Relaxed point defects in In8As7P (F-43m)

Each is one defect in a periodic cell, named by the atoms that it adds and removes. Nearby atoms may have rearranged, and its site needn't be the most stable one. Unless it was free, the lattice is the bulk crystal's, which may come from another functional.

One interstitial H atom (As7HIn8P), relaxed in r2SCAN+rVV10 with the lattice free:
17
Lattice="-6.1726 -0.0346 6.1726 0 6.138 6.1379 -6.1379 0 -6.138" pbc="T T T"
In -7.777 1.582 -1.588
P -6.023 0.229 -0.235
As -0.101 0.013 -0.019
In -10.853 1.536 1.454
In -4.67 1.582 1.519
In -7.77 4.62 1.512
As -3.156 0.018 3.036
As -6.233 3.095 3.036
As -9.35 0.072 3.092
In -4.67 4.613 4.55
In -7.712 1.536 4.595
In -10.853 4.678 4.595
As -9.35 3.039 6.06
As -3.156 3.095 6.114
H -6.852 5.538 6.732
In -8.135 4.255 8.015
As -6.18 3.039 9.23

One interstitial Be atom (As28BeIn32P4, net moment 0.5 μB), relaxed in r2SCAN+rVV10 with the lattice free:
65
Lattice="-0.0018 -0.0018 -12.1556 12.1555 -0.0025 0.0018 0.0025 -12.1555 -0.0018" pbc="T T T"
As 6.058 -6.103 -12.154
As 9.08 -9.111 -12.128
P 12.121 -6.066 -12.134
As 3.05 -3.081 -12.128
P 6.095 -0.04 -12.134
In 4.521 -7.64 -10.66
In 10.646 -7.579 -10.659
In 4.582 -1.515 -10.659
In 10.643 -1.518 -10.655
In 7.562 -10.681 -10.643
In 1.48 -4.599 -10.643
In 7.586 -4.575 -10.629
In 1.512 -10.649 -10.518
As 6.063 -9.131 -9.127
As 12.116 -9.111 -9.093
As 3.03 -6.098 -9.127
As 9.103 -6.099 -9.115
As 6.062 -3.058 -9.115
As 12.143 -3.049 -9.124
As 3.05 -0.045 -9.093
As 9.112 -0.018 -9.124
In 4.565 -10.651 -7.602
In 10.631 -10.681 -7.574
In 1.51 -7.596 -7.602
In 7.559 -7.585 -7.571
In 4.576 -4.602 -7.571
In 10.617 -4.575 -7.598
In 1.48 -1.53 -7.574
In 7.586 -1.544 -7.598
As 3.05 -9.111 -6.101
As 9.116 -9.131 -6.074
P 6.068 -6.093 -6.08
As 12.142 -6.103 -6.07
As 9.103 -3.058 -6.074
As 3.03 -3.045 -6.074
As 6.058 -0.019 -6.07
P 12.122 -0.039 -6.108
In 1.481 -10.68 -4.706
In 7.59 -10.651 -4.576
In 4.579 -7.582 -4.591
In 1.51 -4.571 -4.576
In 7.559 -4.602 -4.588
In 10.647 -1.514 -4.594
In 10.649 -7.64 -4.533
In 4.521 -1.512 -4.533
As 6.089 -9.112 -3.062
As 3.049 -6.072 -3.062
As 12.116 -3.08 -3.062
As 9.081 -0.045 -3.062
As 2.943 -12.079 -2.954
As 0.082 -9.218 -2.954
As 9.116 -6.099 -3.043
As 6.062 -3.045 -3.043
In 4.694 -10.681 -1.492
Be 1.512 -10.649 -1.522
In 10.506 -10.649 -1.523
In 7.589 -7.597 -1.522
In 1.48 -7.467 -1.492
In 4.564 -4.572 -1.522
In 10.63 -4.599 -1.492
In 1.512 -1.655 -1.523
In 7.562 -1.531 -1.492
As 0.076 -12.085 -0.087
As 2.943 -9.218 -0.094
As 9.114 -3.047 0.001

One interstitial B atom (As28BIn32P4), relaxed in r2SCAN+rVV10 with the lattice free:
65
Lattice="0.0279 0.0279 -12.1805 12.1805 0.0279 -0.0279 -0.0279 -12.1805 0.0279" pbc="T T T"
As 12.204 0.049 -12.175
P 6.097 -12.135 -12.145
As 3.057 -9.099 -12.149
As 9.143 -9.096 -12.143
P 0.021 -6.058 -12.145
As 6.101 -6.055 -12.149
As 3.06 -3.013 -12.143
As 9.138 -3.018 -12.146
In 7.586 -10.644 -10.653
In 10.677 -7.486 -10.717
In 1.511 -4.57 -10.653
In 4.669 -1.479 -10.717
In 10.677 -1.478 -10.668
In 1.532 -10.624 -10.636
In 4.579 -7.577 -10.627
In 7.618 -4.537 -10.616
As 3.13 -12.139 -9.178
As 0.017 -9.025 -9.178
As 6.101 -9.099 -9.105
As 3.057 -6.055 -9.105
As 9.143 -6.061 -9.108
As 6.095 -3.013 -9.108
As 12.165 -3.02 -9.132
As 9.136 0.009 -9.132
In 10.548 -10.444 -7.76
In 1.711 -1.608 -7.76
In 4.587 -10.624 -7.58
In 1.532 -7.568 -7.58
In 7.586 -7.551 -7.559
In 4.605 -4.57 -7.559
In 10.646 -4.535 -7.576
In 7.621 -1.509 -7.576
P 0.606 -11.549 -6.654
As 3.13 -9.025 -6.065
P 6.097 -6.058 -6.069
As 12.176 -6.057 -6.072
As 6.099 0.021 -6.072
As 9.108 -9.1 -6.033
As 9.076 -3.079 -6.047
As 3.056 -3.048 -6.033
B 11.807 -0.348 -5.703
In 7.593 -10.656 -4.514
In 10.649 -7.564 -4.545
In 4.641 -7.514 -4.544
In 1.5 -4.563 -4.514
In 7.555 -4.601 -4.543
In 4.592 -1.506 -4.545
In 1.684 -10.472 -4.415
In 10.528 -1.627 -4.424
As 6.067 -9.124 -3.011
As 12.137 -9.1 -3.003
As 3.032 -6.089 -3.011
As 9.11 -6.086 -3.005
As 12.151 -3.079 -2.972
As 6.07 -3.046 -3.005
As 3.056 -0.018 -3.003
As 9.076 -0.004 -2.972
In 4.577 -10.672 -1.453
In 10.619 -10.656 -1.488
In 1.483 -7.578 -1.453
In 7.59 -7.615 -1.486
In 4.54 -4.565 -1.486
In 10.648 -4.601 -1.45
In 1.5 -1.537 -1.488
In 7.555 -1.508 -1.45

One interstitial Fe atom (As28FeIn32P4, net moment 3 μB), relaxed in r2SCAN+rVV10 with the lattice free:
65
Lattice="0.0136 0.0136 -12.1595 12.1595 0.0136 -0.0136 -0.0136 -12.1595 0.0136" pbc="T T T"
As 9.121 -9.1 -12.153
As 9.114 -3.021 -12.163
As 12.118 -12.111 -12.121
As 3.041 -9.121 -12.15
As 6.11 -6.104 -12.121
As 3.022 -3.054 -12.122
In 7.578 -10.644 -10.662
In 10.668 -7.554 -10.671
In 4.637 -1.439 -10.7
In 1.525 -10.622 -10.614
In 4.545 -7.606 -10.619
In 1.476 -4.6 -10.623
In 7.614 -4.537 -10.628
In 10.63 -1.518 -10.633
As 6.083 -9.113 -9.112
As 12.15 -9.1 -9.124
As 3.041 -6.075 -9.104
As 9.121 -6.072 -9.124
As 6.08 -3.013 -9.14
As 12.16 -3.021 -9.117
As 3.063 0.004 -9.14
As 9.122 0.021 -9.125
In 4.559 -10.631 -7.594
In 10.659 -10.644 -7.581
In 1.525 -7.61 -7.603
In 7.578 -7.563 -7.581
In 4.601 -4.566 -7.603
In 10.625 -4.537 -7.617
In 1.51 -1.475 -7.603
In 7.604 -1.503 -7.607
P 0.025 -12.135 -6.09
As 3.049 -9.098 -6.069
As 9.109 -9.113 -6.086
As 12.118 -6.104 -6.113
P 6.101 -6.038 -6.104
As 3.058 -3.018 -6.12
As 9.137 -3.013 -6.083
As 6.077 0.001 -6.08
In 1.505 -4.571 -4.703
In 1.496 -10.635 -4.59
In 7.591 -10.631 -4.562
In 4.624 -7.538 -4.626
In 7.6 -4.566 -4.604
In 4.555 -1.52 -4.558
In 10.698 -1.439 -4.64
In 10.616 -7.606 -4.548
As 6.066 -9.098 -3.052
As 6.117 -3.018 -3.061
As 9.137 0.004 -3.066
As 3.044 -12.118 -3.047
As 12.147 -9.121 -3.044
As 3.009 -6.116 -3.012
As 9.101 -6.075 -3.044
As 12.119 -3.054 -3.025
Fe 2.096 -3.98 -2.099
In 4.587 -10.635 -1.499
In 10.611 -10.622 -1.528
In 1.462 -7.616 -1.465
In 7.6 -7.61 -1.528
In 4.7 -4.571 -1.508
In 10.62 -4.6 -1.479
In 7.6 -1.475 -1.513
In 1.505 -1.376 -1.508
P 6.087 -12.135 -0.028
P -0.007 -6.083 0.004

One interstitial C atom (As28CIn32P4, net moment 1.8 μB), relaxed in r2SCAN+rVV10 with the lattice free:
65
Lattice="-0.0001 0.0001 -12.2636 12.1079 0.0329 0.0001 -0.0329 -12.1079 0" pbc="T T T"
P 6.061 0.018 -11.514
In 1.528 -10.584 -10.793
In 4.522 -7.59 -10.793
In 10.616 -7.499 -10.796
In 1.47 -4.571 -10.796
In 7.564 -4.479 -10.793
In 10.558 -1.485 -10.793
In 7.699 -10.416 -10.503
In 4.387 -1.653 -10.503
As 0.002 -9.077 -9.256
As 3.015 -6.064 -9.256
As 9.071 -6.005 -9.256
As 12.084 -2.992 -9.256
As 2.918 -12.076 -9.122
As 6.014 -8.98 -9.122
As 6.072 -3.09 -9.122
As 9.168 0.007 -9.122
In 4.513 -10.575 -7.652
In 1.496 -7.558 -7.711
In 10.59 -4.512 -7.711
In 7.573 -1.494 -7.652
In 10.668 -10.568 -7.645
In 7.548 -7.447 -7.645
In 4.539 -4.622 -7.645
In 1.418 -1.502 -7.645
As 9.104 -9.011 -6.196
As -0.011 -6.051 -6.162
As 2.982 -3.058 -6.196
P -0.027 -12.105 -6.132
As 6.027 -12.089 -6.133
As 2.99 -9.052 -6.143
P 6.043 -6.035 -6.132
As 9.096 -3.018 -6.143
In 1.437 -10.593 -4.662
In 7.587 -10.528 -4.683
In 4.531 -7.499 -4.662
In 7.555 -4.571 -4.662
In 4.499 -1.541 -4.683
In 10.649 -1.477 -4.662
In 10.591 -7.524 -4.611
In 1.495 -4.545 -4.611
As 9.114 -12.042 -3.173
As 6.073 -9.002 -3.173
As 6.013 -3.068 -3.173
As 2.973 -0.028 -3.173
As -0.015 -9.069 -3.07
As 3.007 -6.047 -3.07
As 9.079 -6.022 -3.07
As -0.007 -3.033 -3.07
In 4.591 -10.653 -1.792
In 7.495 -1.416 -1.792
In 10.576 -10.57 -1.559
In 7.546 -7.539 -1.559
In 4.541 -4.531 -1.559
In 1.51 -1.5 -1.559
In 1.508 -7.569 -1.51
In 10.579 -4.5 -1.509
C 6.027 -12.089 -0.939
As 3.106 -9.167 -0.1
As 8.981 -2.902 -0.1
As -0.027 -12.105 -0.016
As 9.064 -9.051 -0.02
P -0.011 -6.051 -0.041
As 6.043 -6.035 -0.016
As 3.022 -3.018 -0.02
